Computed properties of CuV4AlTe8 (P-42m)

This crystal was modelled from CuGa4AlTe8 (P-42m; itself a constructed crystal) by replacing Ga by V.

Method
VASP relaxed the cell in PBEsol, with PBE PAW potentials (Al, V_sv, Cu, Te), a 500 eV cutoff, Gaussian smearing of 0.1 eV. A copy was also relaxed with the machine-learned potential PET-OMat-S.

Computing times, on virtual CPUs of a shared Intel Xeon server
Method | k-points | One run
PBEsol (VASP) | 6×6×3 | not given
HSE06 (VASP) | 3×3×2 | not given
PET-OMat-S | n/a | under 1 s on 1 CPU
PBEsol+DMFT (w2dynamics) | 6×6×4 | 7.2 min on 16 CPUs
One run is the wall time to compute the 14-atom cell from scratch, at fixed geometry with those k-points, plus any analysis of its bands, orbitals and charges, which differs between methods. DMFT's k-points and times are for primitive cells, which can have fewer atoms, and one run covers its bands and all the iterations of its loop.

The density of states is a broadened average over interpolated bands, and can be 20% or more from the value at the Fermi level itself. Bulk CuV4AlTe8 was computed with parallel spins. At its relaxed geometry under PBEsol, one antiparallel start ends about 230 meV per magnetic atom higher, and no other order was tried.

Structure
The crystal is tetragonal (P-42m). Its primitive cell in POSCAR format:
CuV4AlTe8
1.0
0 4.1553 -4.1553
0 4.1553 4.1553
11.766 0 0
Al Cu V Te
1 1 4 8
Direct
0.5 0.5 0.5
0 0 0
0 0.5 0.2448
0.5 0 0.7552
0 0.5 0.7552
0.5 0 0.2448
0.2302 0.2302 0.381
0.2302 0.7698 0.619
0.7698 0.7698 0.381
0.7698 0.2302 0.619
0.2614 0.2614 0.8845
0.2614 0.7386 0.1155
0.7386 0.7386 0.8845
0.7386 0.2614 0.1155

Properties
Formation energy (eV/atom): PBEsol gives 0.024, PET-OMat-S gives −0.074
Spin moment per atom (μB): PBEsol gives 0.57
Volume per atom (Å³): PBEsol gives 29.02, PET-OMat-S gives 31.12
Bulk modulus (GPa): PET-OMat-S gives 22
Density of states within 0.4 eV of E_F (states/eV per atom): PBEsol gives 0.61

It has no band gap in PBEsol, and the states at the Fermi level are mainly V d. Dynamical mean-field theory (PBEsol+DMFT in w2dynamics; U = 4.9 eV and J = 0.64 eV on V d; a static U of 2 eV on Te p) describes the paramagnet at 600 K. Such results depend on U and J, and some true Mott insulators stay metals. The paramagnet is a bad metal, in which d electrons of V scatter too strongly to form quasiparticles, so it has no mass enhancement. It has unscreened d moments of up to 2.3 μB.

Stability
At 0 K, PET-OMat-S finds no imaginary vibration in a supercell of 56 atoms. In PBEsol it is unstable against its elements.